Relaxed surfaces of S10SiCu2B2Pt4 (P2221)

Miller indices refer to the conventional cell with roughly a = 5.1 Å, b = 26.0 Å, c = 4.9 Å. A slab's termination, or an adsorbate's site, needn't be the most stable one. Unless it was free, the lattice is the bulk crystal's, which may come from another functional.

A (121) slab (16 B, 16 Cu, 32 Pt, 80 S and 8 Si atoms), relaxed in r2SCAN with the first 53 atoms held:
152
Lattice="7.0603 0 0 -0.1779 26.9656 0 0 0 27.6769" pbc="T T F"
Cu 1.127 0.859 11.443
B 4.657 0.93 11.463
Pt 2.848 9.003 11.824
Pt 6.378 9.028 11.83
S 6.483 16.812 12.07
S 6.46 4.2 12.193
S 2.654 16.79 12.151
S 0.958 23.973 12.19
S 4.56 23.954 12.259
B 1.038 17.858 12.397
Cu 4.568 17.902 12.409
S 2.854 4.121 12.484
Si 6.289 25.157 12.548
Pt 4.657 5.626 12.736
Pt 1.127 5.656 12.744
S 6.414 7.099 13.105
S 2.803 21.21 13.096
S 2.901 7.084 13.163
S 4.52 1.576 13.308
Pt 2.848 14.843 13.408
Pt 6.378 14.873 13.416
S 6.334 21.104 13.487
S 1.354 1.496 13.603
Si 4.568 22.308 13.604
Cu 6.467 2.598 13.743
B 2.937 2.641 13.755
S 2.886 10.02 13.922
S 6.428 10.017 13.933
S 0.925 18.549 14.228
Pt 1.127 11.497 14.328
Pt 4.657 11.472 14.322
S 4.77 18.455 14.572
S 2.601 25.845 14.568
S 6.536 25.847 14.559
S 2.922 12.944 14.729
S 6.392 12.948 14.714
Cu 2.848 19.641 14.709
B 6.378 19.57 14.689
Cu 4.568 26.901 14.849
B 1.216 0.006 14.869
Pt 2.937 8.104 15.236
Pt 6.467 8.079 15.23
S 3.042 15.888 15.476
S 3.019 3.276 15.599
S 6.273 15.867 15.556
S 4.577 23.049 15.596
S 1.119 23.031 15.664
B 4.657 16.935 15.803
Cu 1.127 16.978 15.815
S 6.473 3.197 15.89
Si 2.848 24.233 15.954
Pt 1.216 4.703 16.142
Pt 4.746 4.733 16.15
S 6.657 2.442 7.067
S 0.756 20.578 7.244
S 2.795 11.768 7.312
S 6.337 11.752 7.317
S 2.229 0.919 7.613
Pt 1.036 13.189 7.825
Pt 4.566 13.178 7.803
S 4.769 20.193 7.753
S 2.812 14.68 7.987
S 6.317 14.653 8.001
Cu 2.71 21.029 8.114
S 4.66 25.912 8.063
Cu 5.413 1.082 8.204
B 0.813 1.897 8.229
B 6.415 21.006 8.265
Pt 2.796 9.917 8.558
Pt 6.334 9.908 8.58
S 2.953 17.752 8.592
S 2.807 5.133 8.677
S 1.266 24.828 8.685
S 6.116 17.734 8.764
Cu 0.993 18.908 8.855
Si 2.849 26.343 8.912
S 6.301 4.954 9.04
B 4.522 18.737 9.051
Pt 1.044 6.435 9.447
Pt 4.544 6.442 9.452
S 6.28 22.264 9.645
S 2.793 7.916 9.761
S 6.33 7.9 9.801
S 0.91 2.547 9.988
Pt 2.795 15.83 9.965
Pt 6.321 15.792 9.981
S 4.822 2.353 10.124
S 2.796 22.027 10.101
Si 1.068 23.309 10.149
Cu 2.91 3.624 10.292
B 6.372 3.57 10.345
S 2.823 10.924 10.55
S 6.343 10.935 10.557
Pt 1.054 12.397 10.843
Pt 4.582 12.414 10.857
S 4.419 19.509 10.877
S 2.933 26.805 11.041
S 1.178 19.374 11.126
S 6.057 26.769 11.169
S 2.794 13.892 11.281
S 6.373 13.876 11.307
B 2.815 20.493 11.296
Cu 6.346 20.625 11.27
S 2.97 6.166 16.444
S 6.522 6.148 16.499
S 6.443 20.285 16.53
S 1.085 0.624 16.728
Pt 6.276 13.833 16.785
Pt 3.028 13.962 16.803
S 2.92 20.222 16.899
S 4.999 0.535 16.997
Cu 3.057 1.637 17.119
B 6.564 1.684 17.146
Si 1.128 21.436 17.081
S 6.486 9.071 17.345
S 2.911 9.058 17.355
S 4.559 17.6 17.622
Pt 4.694 10.508 17.694
Pt 1.17 10.568 17.66
S 2.965 11.981 18.008
S 1.292 17.669 17.967
S 3.101 24.924 17.964
S 6.396 11.982 18.061
B 2.953 18.687 18.092
S 6.282 24.867 18.072
B 4.731 25.975 18.268
Cu 6.428 18.919 18.417
Pt 2.955 7.012 18.518
Pt 6.579 7.068 18.523
Cu 1.158 26.039 18.512
Cu 4.877 15.752 18.841
S 6.636 2.353 18.957
S 2.754 14.968 19.012
B 1.311 16.163 19.017
S 1.053 22.114 19.081
S 3.071 2.292 19.282
Pt 1.313 3.8 19.442
Pt 4.859 3.791 19.414
Pt 6.459 13.798 19.445
S 4.545 22.165 19.443
Pt 1.877 13.011 19.658
Si 6.407 23.338 19.68
S 6.608 5.246 19.806
S 3.086 5.24 19.883
S 3.114 19.101 19.926
Si 4.94 20.169 19.868
B 3.065 0.596 20.029
S 6.921 15.892 20.09
S 4.499 26.573 20.093
Cu 6.748 0.512 20.152
S 6.585 19.336 20.652
S 1.472 26.7 20.712

A (120) slab (12 B, 12 Cu, 24 Pt, 60 S and 6 Si atoms), relaxed in r2SCAN:
114
Lattice="4.9291 0 0 0 27.9201 0 0 0 28.2468" pbc="T T F"
S 2.317 4.601 7.013
S 2.576 19.189 7.338
S 2.452 24.938 7.833
S 0.057 2.324 8.074
Pt 1.507 20.898 8.2
Cu 3.479 5.896 8.338
S 4.352 10.029 8.266
Cu 1.688 9.799 8.374
S 2.696 16.046 8.398
S 0.15 22.83 8.368
Si 1.364 3.939 8.7
Pt 4.125 14.236 8.667
S 2.69 27.88 8.748
B 3.418 26.147 8.819
Pt 3.673 18.055 8.943
Pt 0.572 11.957 8.993
S 2.453 7.757 9.097
B 1.197 24.228 9.102
S 2.288 13.308 9.523
S 4.901 19.986 9.565
S 0.09 25.806 9.626
Si 3.753 1.651 9.66
S 0.2 5.506 9.736
B 3.706 9.096 9.829
Pt 3.656 21.86 10.044
Pt 1.298 15.264 10.126
S 2.45 3.145 10.385
B 1.232 6.975 10.445
Cu 1.269 27.491 10.508
S 2.554 10.404 10.626
S 2.312 23.715 10.631
S 0.017 17.148 10.692
S 0.001 8.318 11.098
Pt 3.586 12.376 11.206
Pt 1.185 19.044 11.28
Cu 3.673 25.337 11.333
S 4.793 1.063 11.447
S 2.428 20.922 11.812
S 2.346 6.292 11.924
S 4.857 14.294 11.858
Cu 1.15 9.858 12.235
Pt 3.665 16.19 12.39
Pt 1.218 22.787 12.435
S 2.443 26.911 12.363
B 3.702 0.394 12.914
Cu 3.709 7.797 12.938
S 0.023 4.149 12.976
S 4.753 11.46 13.017
S 2.443 18.08 12.984
S 0.1 24.743 13.041
Pt 1.181 13.316 13.544
Pt 3.675 19.976 13.546
S 2.633 1.872 13.6
Si 1.268 5.712 13.684
B 1.206 26.204 13.724
S 2.486 9.415 13.977
S 2.43 15.203 14.085
S 4.895 21.869 14.162
S 0.021 27.657 14.27
B 3.671 10.868 14.523
Si 3.732 3.44 14.563
S 0.168 7.28 14.647
Pt 1.211 17.096 14.701
Pt 3.646 23.756 14.702
S 2.564 12.329 15.206
S 2.289 25.612 15.229
Cu 1.245 1.355 15.309
S 2.487 5.002 15.271
B 1.237 8.758 15.333
S 4.907 18.992 15.263
Pt 3.683 14.285 15.812
S 4.908 10.161 15.884
Pt 1.2 20.882 15.857
Cu 3.615 27.214 16.012
S 4.81 2.86 16.323
S 4.893 16.15 16.435
S 2.393 22.778 16.389
S 2.329 8.089 16.8
Cu 1.208 11.735 16.914
Pt 3.649 18.028 16.967
Pt 1.121 24.696 17.041
S 2.466 0.834 17.149
S 4.776 13.357 17.616
S 2.482 19.924 17.555
S 0.089 26.668 17.62
Cu 3.733 9.58 17.739
B 3.696 2.177 17.802
S 4.915 6.006 17.861
Pt 3.763 21.808 18.121
Pt 1.191 15.211 18.203
B 1.242 0.056 18.418
S 2.665 3.645 18.511
Si 1.288 7.501 18.587
S 2.555 11.266 18.62
S 2.437 17.086 18.682
S 4.752 23.764 18.724
S 4.917 1.394 19.15
B 3.662 12.844 19.145
Pt 1.208 19.016 19.304
Pt 3.036 25.115 19.253
B 0.954 10.924 19.428
Si 3.829 5.212 19.547
S 0.226 9.191 19.499
Pt 1.66 22.835 19.58
S 0.232 21.026 19.849
Cu 1.014 3.256 19.908
S 2.615 14.242 19.878
Cu 4.152 27.272 19.873
Pt 3.972 16.173 20.047
S 1.887 27.043 19.981
S 2.522 6.828 20.173
S 4.916 12.134 20.414
S 0.112 17.883 20.909
S 4.782 4.551 21.234

A (121) slab (16 B, 16 Cu, 32 Pt, 80 S and 8 Si atoms), relaxed in r2SCAN with the first 54 atoms held:
152
Lattice="7.0603 0 0 -0.1779 26.9656 0 0 0 27.4827" pbc="T T F"
Si 6.289 25.157 11.24
Pt 4.657 5.626 11.428
Pt 1.127 5.656 11.437
S 6.414 7.099 11.797
S 2.803 21.21 11.788
S 2.901 7.084 11.855
S 4.52 1.576 12
Pt 2.848 14.843 12.1
Pt 6.378 14.873 12.108
S 6.334 21.104 12.18
S 1.354 1.496 12.295
Si 4.568 22.308 12.296
B 2.937 2.641 12.447
Cu 6.467 2.598 12.435
S 2.886 10.02 12.614
S 6.428 10.017 12.625
S 0.925 18.549 12.92
Pt 1.127 11.497 13.02
Pt 4.657 11.472 13.014
S 4.77 18.455 13.264
S 2.601 25.845 13.26
S 6.536 25.847 13.251
S 2.922 12.944 13.421
S 6.392 12.948 13.406
Cu 2.848 19.641 13.401
B 6.378 19.57 13.382
Cu 4.568 26.901 13.542
B 1.216 0.006 13.561
Pt 2.937 8.104 13.929
Pt 6.467 8.079 13.922
S 3.042 15.888 14.168
S 6.273 15.867 14.249
S 3.019 3.276 14.292
S 4.577 23.049 14.289
S 1.119 23.031 14.357
B 4.657 16.935 14.495
Cu 1.127 16.978 14.507
S 6.473 3.197 14.582
Si 2.848 24.233 14.646
Pt 1.216 4.703 14.834
Pt 4.746 4.733 14.843
S 2.973 6.176 15.203
S 6.422 20.287 15.194
S 6.52 6.16 15.261
S 1.079 0.652 15.406
Pt 2.937 13.95 15.514
Pt 6.467 13.92 15.506
S 2.893 20.18 15.586
S 4.973 0.572 15.701
Si 1.127 21.385 15.702
Cu 3.026 1.674 15.841
B 6.556 1.718 15.853
S 2.987 9.094 16.031
S 6.505 9.097 16.02
S 4.495 26.233 6.503
S 2.776 17.627 7.233
Pt 6.424 9.714 7.345
S 5.863 17.65 7.32
S 1.367 24.755 7.379
S 2.75 5.061 7.451
Pt 1.986 9.755 7.558
S 6.242 4.916 7.689
Si 3.095 25.883 7.8
Cu 0.803 18.325 7.959
B 4.277 18.295 8.037
Pt 0.992 6.42 8.127
Pt 4.497 6.455 8.09
S 6.255 22.306 8.29
S 0.791 2.534 8.506
S 2.729 7.875 8.517
S 6.278 7.814 8.556
S 2.675 21.897 8.655
S 4.802 2.385 8.811
Pt 2.728 15.907 8.779
Pt 6.268 15.873 8.765
Si 0.95 23.201 8.85
Cu 2.759 3.4 8.97
B 6.349 3.548 9.052
S 6.335 10.976 9.244
S 2.829 10.951 9.264
S 4.354 19.484 9.463
Pt 1.067 12.431 9.599
Pt 4.592 12.449 9.584
S 2.953 26.808 9.738
S 6.079 26.795 9.849
S 1.089 19.396 9.876
B 2.72 20.532 9.931
Cu 6.311 20.759 9.884
Cu 1.142 1.003 10.05
S 2.801 13.915 9.968
S 6.376 13.917 9.982
B 4.678 0.959 10.097
Pt 6.338 9.019 10.524
Pt 2.855 8.99 10.552
S 6.465 16.823 10.796
S 1.014 24.09 10.833
S 6.433 4.212 10.9
S 2.626 16.801 10.87
S 4.543 23.972 10.969
B 1.01 17.908 11.095
Cu 4.54 17.92 11.12
S 2.854 4.106 11.173
S 4.537 17.598 16.343
Pt 1.217 10.562 16.428
Pt 4.745 10.58 16.47
S 1.32 17.557 16.645
S 3.104 24.916 16.667
S 6.275 24.859 16.71
S 2.953 12.036 16.775
S 6.535 12.022 16.779
B 2.925 18.643 16.775
Cu 6.464 18.725 16.835
B 4.716 25.984 16.883
Cu 1.137 26.034 17.056
Pt 3.016 7.146 17.354
Pt 6.525 7.167 17.353
S 6.692 15.006 17.544
S 6.623 2.371 17.633
S 2.871 14.989 17.659
S 1.113 22.107 17.727
B 1.255 16.023 17.856
S 3.027 2.245 18.081
Pt 1.294 3.808 18.09
Pt 4.826 3.777 18.062
S 4.667 22.095 18.109
Cu 4.818 16.119 18.229
Si 6.412 23.233 18.155
S 6.572 5.213 18.559
S 2.956 19.33 18.575
B 3.077 0.57 18.746
S 3.072 5.211 18.656
Cu 6.71 0.56 18.812
Pt 2.788 12.962 18.809
Pt 6.739 12.994 18.782
S 4.501 26.598 18.756
S 6.535 19.209 19.048
S 3.023 8.27 19.356
S 6.513 8.282 19.355
S 1.364 26.647 19.356
Si 4.659 20.335 19.524
Pt 1.236 9.713 19.615
Pt 4.768 9.773 19.563
S 1.028 16.51 19.711
B 6.414 17.471 19.672
Cu 3.096 17.497 19.812
S 2.977 11.152 20.082
S 6.557 11.178 20.065
Cu 4.622 24.811 20.081
B 1.426 24.885 20.094
S 6.769 24.019 20.155
S 5.023 16.645 20.454
S 2.726 24.036 20.846

A (101) slab (12 B, 12 Cu, 24 Pt, 60 S and 6 Si atoms), relaxed in r2SCAN with the first 53 atoms held:
114
Lattice="7.0603 0 0 0 26.0255 0 0 0 24.9852" pbc="T T F"
S 4.342 4.702 10.486
S 4.367 21.324 10.461
S 0.958 0 10.604
Si 6.289 1.236 10.639
B 2.759 5.847 10.639
Cu 6.289 5.802 10.639
Pt 2.759 11.507 10.639
Pt 6.289 11.482 10.639
Pt 6.289 17.533 10.639
Pt 2.759 17.564 10.639
B 2.759 22.43 10.639
Cu 6.289 22.504 10.639
S 4.56 0 10.674
S 1.176 4.702 10.792
S 1.151 21.324 10.817
S 2.803 23.596 12.201
S 2.841 6.943 12.253
S 2.601 2.429 12.408
S 6.536 2.429 12.399
Cu 4.568 3.522 12.404
B 1.038 3.595 12.404
Pt 1.038 8.461 12.404
Pt 4.568 8.493 12.404
S 2.795 9.98 12.374
S 6.342 9.98 12.433
S 2.809 13.013 12.409
S 6.328 13.013 12.398
Pt 1.038 14.518 12.404
Pt 4.568 14.544 12.404
S 2.773 16.046 12.396
S 6.364 16.046 12.411
S 2.654 19.083 12.445
S 6.483 19.083 12.362
B 1.038 20.178 12.404
Cu 4.568 20.223 12.404
Si 4.568 24.789 12.404
S 6.296 6.943 12.554
S 6.334 23.596 12.606
S 0.901 4.702 14.015
S 0.925 21.324 13.99
S 4.577 0 14.133
S 1.119 0 14.203
Si 2.848 1.236 14.168
Cu 2.848 5.802 14.168
B 6.378 5.847 14.168
Pt 2.848 11.482 14.168
Pt 6.378 11.507 14.168
Pt 2.848 17.533 14.168
Pt 6.378 17.564 14.168
B 6.378 22.43 14.168
Cu 2.848 22.504 14.168
S 4.795 4.702 14.321
S 4.77 21.324 14.346
Pt 2.8 11.369 7.38
Pt 5.494 11.428 7.525
S 2.999 2.702 8.237
S 6.063 23.622 8.543
S 6.28 6.916 8.678
S 2.866 19.026 8.704
S 5.921 19.088 8.825
S 6.009 2.45 8.879
Pt 0.957 8.43 8.884
S 6.237 9.888 8.947
S 2.736 13.025 8.926
S 6.256 13.004 8.926
S 2.742 15.999 8.933
S 6.266 15.991 8.925
S 2.685 6.794 8.955
Pt 4.503 8.389 8.959
S 2.732 9.847 9.046
Pt 0.973 14.47 8.952
Pt 4.51 14.479 8.993
S 2.534 23.419 9.039
Cu 1.059 3.288 9.075
B 4.289 3.34 9.205
Cu 0.886 19.751 9.278
B 4.34 19.847 9.35
Si 0.643 24.249 9.472
S 6.462 6.941 15.724
Pt 4.678 8.422 15.739
S 6.396 23.589 15.714
Pt 1.138 8.448 15.754
S 6.424 9.924 15.836
Pt 1.17 14.516 15.816
Pt 4.7 14.52 15.818
S 2.912 15.973 15.835
S 6.473 15.954 15.757
S 2.979 19.166 15.813
S 3.101 2.404 15.937
B 4.694 3.547 15.928
S 2.913 9.94 15.908
S 2.919 12.989 15.942
S 6.453 13.006 15.919
B 4.654 20.2 15.936
Si 1.09 24.801 15.948
S 6.298 2.436 16.043
Cu 1.212 3.699 16.119
S 2.888 6.976 16.082
S 6.211 19.046 16.088
Cu 1.086 20.373 16.164
S 2.918 23.656 16.201
B 2.869 5.528 17.203
Pt 5.375 17.234 17.166
B 2.738 22.129 17.266
Cu 6.545 5.487 17.377
Cu 6.469 22.149 17.401
S 4.484 4.589 17.533
Pt 2.806 17.602 17.454
Si 6.095 1.014 17.609
S 4.407 21.212 17.564
S 0.832 25.886 17.768
S 1.452 4.865 18.092
S 1.35 21.488 18.19
S 4.67 0.799 18.908

A (151) slab (16 B, 16 Cu, 32 Pt, 80 S and 8 Si atoms), relaxed in r2SCAN with the first 62 atoms held:
152
Lattice="7.0603 0 0 3.0853 31.4432 0 0 0 26.4848" pbc="T T F"
B 6.378 0.384 11.001
Pt 1.038 3.538 11.008
Pt 4.568 3.564 11.025
S 6.305 16.313 11.092
S 8.033 19.035 11.071
Pt 6.289 7.028 11.242
S 2.476 16.267 11.161
Cu 4.213 28.912 11.157
B 7.743 28.973 11.198
Pt 2.759 7.049 11.257
Si 9.552 26.03 11.335
Si 7.832 22.993 11.408
Pt 4.479 10.532 11.486
Pt 8.01 10.553 11.5
B 2.581 20.051 11.544
Cu 6.111 20.111 11.586
Pt 2.67 14.017 11.717
Pt 6.2 14.043 11.735
B 7.921 17.197 11.741
S 2.795 4.811 11.835
Cu 4.39 17.234 11.766
S 6.342 4.778 11.885
S 2.744 11.791 12.35
S 6.214 11.8 12.337
S 6.46 0.385 12.952
S 2.854 0.216 13.201
S 7.605 28.984 13.153
S 4.439 28.813 13.406
S 2.625 20.139 13.491
S 7.84 23.046 13.533
S 2.739 26.03 13.461
S 5.864 26.025 13.468
S 2.809 7.302 13.567
S 6.328 7.308 13.557
S 4.382 23.007 13.591
S 7.808 17.254 13.697
S 6.156 19.912 13.827
Pt 1.127 1.583 13.946
Pt 4.657 1.557 13.929
B 6.022 29.847 13.922
Cu 9.552 29.81 13.897
S 2.864 14.333 14.013
S 4.592 17.055 13.992
S 6.095 14.286 14.082
Cu 7.832 26.932 14.078
B 4.301 26.993 14.119
Pt 2.848 5.048 14.163
Pt 6.378 5.068 14.178
Si 4.39 21.013 14.329
Si 6.111 24.05 14.256
Pt 1.038 8.551 14.407
Pt 4.568 8.572 14.421
Cu 2.67 18.131 14.507
B 6.2 18.07 14.465
Pt 6.289 12.036 14.638
Pt 2.759 12.062 14.656
B 4.479 15.216 14.662
Cu 8.01 15.253 14.687
S 2.901 2.797 14.806
S 6.414 2.831 14.756
S 2.773 9.82 15.258
S 6.364 9.811 15.271
S 4.273 1.485 7.241
S 6.239 4.269 7.196
S 2.708 4.096 7.319
S 1.216 1.369 7.476
S 4.455 26.774 7.484
S 2.416 24.075 7.676
S 2.986 29.865 7.681
S 7.483 21.261 7.762
S 5.886 30.113 7.752
S 2.654 11.188 7.861
S 6.187 11.185 7.87
Cu 6.209 2.152 7.958
S 5.955 23.815 7.954
B 2.788 2.34 8.097
S 2.807 18.245 8.122
S 4.425 20.982 8.078
Pt 0.934 5.364 8.23
Pt 4.486 5.39 8.201
Cu 8.016 30.983 8.153
B 4.277 31.095 8.247
S 5.939 18.259 8.277
Pt 2.661 9.03 8.493
Pt 6.24 9.026 8.484
Cu 2.392 21.959 8.478
Si 4.162 24.824 8.456
Si 4.822 28.498 8.649
Pt 4.417 12.437 8.734
Pt 7.949 12.46 8.69
Cu 7.907 19.329 8.711
B 5.994 22.041 8.653
B 4.337 19.213 8.835
S 2.707 6.704 8.945
S 6.245 6.707 8.936
Pt 2.735 16.141 8.932
Pt 6.038 16.091 8.905
S 2.647 13.803 9.41
S 6.184 13.784 9.425
S 2.832 2.374 10.06
S 6.298 2.183 10.283
S 4.044 31.061 10.329
S 6.169 27.979 10.442
S 7.911 30.784 10.481
S 4.262 25.174 10.622
S 9.265 28.001 10.555
S 2.706 9.268 10.696
S 6.253 9.258 10.689
S 6.033 22.151 10.651
S 7.804 25.014 10.721
S 4.188 19.248 10.811
S 2.527 21.873 10.878
Cu 2.937 0.389 11.007
S 6.073 29.907 15.842
S 4.131 26.975 16.053
S 9.534 29.65 16.215
S 6.112 18.079 16.314
B 9.579 27.849 16.339
S 6.435 24.026 16.434
Cu 6.183 27.811 16.356
S 2.883 5.343 16.487
S 6.381 5.319 16.503
S 4.352 21.032 16.461
S 4.315 15.262 16.622
B 8.095 24.9 16.626
S 8.058 26.797 16.618
Cu 4.367 24.847 16.653
B 2.591 15.982 16.829
S 2.591 17.791 16.833
Pt 4.282 31.084 16.761
Pt 7.799 31.099 16.796
Cu 4.624 13.096 16.852
Pt 6.406 3.009 16.975
Pt 2.941 3.066 16.998
S 2.434 23.887 16.952
S 2.659 12.199 17.132
S 6.618 12.266 17.106
B 8.203 13.176 17.057
S 8.086 15.012 17.052
S 7.922 20.721 17.179
Pt 1.097 6.555 17.335
Pt 4.632 6.637 17.282
Pt 2.55 9.896 17.501
Pt 6.683 9.924 17.496
S 2.942 0.909 17.622
Si 7.735 18.644 17.592
S 6.495 0.868 17.703
Cu 6.225 16.27 17.665
Si 2.755 21.604 17.875
S 2.835 7.809 18.205
S 6.422 7.826 18.202
S 7.109 17.698 19.301
